Relaxed structures: Fm-3m Pd(111) on P42/mnm SnO2(101)

4 cells of Pd(111) on 1 of SnO2(101), with [1-21] along [010]; the film is strained by +4.0% and −0.4% in the plane and −1.4% along its normal. The learned potential PET-MAD placed the film on the substrate, for up to three pairs of terminations. DFT then relaxed up to 6 Å on each side of the interface, with the rest of the substrate held and the rest of the film rigid, and the same atoms of each slab alone.

The interface (O28Pd24Sn14), relaxed in r2SCAN+rVV10:
66
Lattice="4.7519 0 0 0 5.7317 0 0 0 44.8" pbc="T T F"
O 0.876 0.989 7.214
O 1.494 3.851 7.213
Sn 2.195 2.227 8.086
Sn 0.182 5.092 8.087
O 3.286 0.513 8.785
O 3.84 3.379 8.787
O 1.455 2.027 9.967
O 0.92 4.892 9.969
Sn 2.407 0.357 10.693
Sn 4.72 3.222 10.694
O 3.825 1.568 11.514
O 3.3 4.433 11.512
O 1.452 0.232 12.542
O 0.923 3.098 12.542
Sn 0 1.436 13.354
Sn 2.376 4.302 13.354
O 3.3 2.64 14.166
O 3.828 5.506 14.166
O 0.923 1.306 15.199
O 1.452 4.172 15.199
Sn 2.376 2.51 16.011
Sn 0 5.376 16.011
O 3.3 0.848 16.823
O 3.828 3.714 16.823
O 1.452 2.38 17.856
O 0.923 5.246 17.856
Sn 2.376 0.718 18.668
Sn 0 3.584 18.668
O 3.828 1.922 19.48
O 3.3 4.788 19.48
O 1.467 0.594 20.519
O 0.908 3.459 20.519
Sn 4.738 1.785 21.319
Sn 2.389 4.652 21.318
O 3.869 0.097 22.121
O 3.256 2.963 22.12
O 0.885 1.682 23.178
O 1.488 4.548 23.177
Sn 2.348 2.844 23.987
Sn 0.025 5.707 23.988
O 3.205 1.112 24.666
O 3.921 3.973 24.666
Pd 1.259 2.868 26.505
Pd 1.167 5.73 26.486
Pd 3.577 1.397 26.655
Pd 3.591 4.279 26.658
Pd 0.48 1.407 28.792
Pd 2.856 2.831 28.84
Pd 0.501 4.274 28.818
Pd 2.851 5.679 28.824
Pd 2.118 1.393 31.018
Pd 4.501 2.828 31.011
Pd 2.125 4.262 31.027
Pd 4.498 5.7 31.02
Pd 3.764 1.4 33.208
Pd 1.388 2.833 33.208
Pd 3.764 4.266 33.208
Pd 1.388 5.699 33.208
Pd 0.658 1.403 35.387
Pd 3.034 2.836 35.387
Pd 0.658 4.269 35.387
Pd 3.034 5.702 35.387
Pd 2.308 1.403 37.599
Pd 4.684 2.836 37.599
Pd 2.308 4.269 37.599
Pd 4.684 5.702 37.599

The strained slab of Fm-3m Pd(111) alone (Pd24), relaxed in r2SCAN+rVV10:
24
Lattice="4.7519 0 0 0 5.7317 0 0 0 24" pbc="T T F"
Pd 3.544 1.388 6.512
Pd 1.164 2.821 6.51
Pd 3.543 4.253 6.511
Pd 1.169 5.69 6.511
Pd 0.458 1.388 8.727
Pd 2.833 2.82 8.726
Pd 0.457 4.254 8.725
Pd 2.833 5.686 8.726
Pd 2.114 1.385 10.91
Pd 4.49 2.818 10.911
Pd 2.113 4.25 10.909
Pd 4.49 5.682 10.911
Pd 3.765 1.383 13.099
Pd 1.389 2.816 13.099
Pd 3.765 4.249 13.099
Pd 1.389 5.682 13.099
Pd 0.659 1.386 15.278
Pd 3.035 2.819 15.278
Pd 0.659 4.252 15.278
Pd 3.035 5.684 15.278
Pd 2.308 1.386 17.49
Pd 4.684 2.819 17.49
Pd 2.308 4.252 17.49
Pd 4.684 5.685 17.49
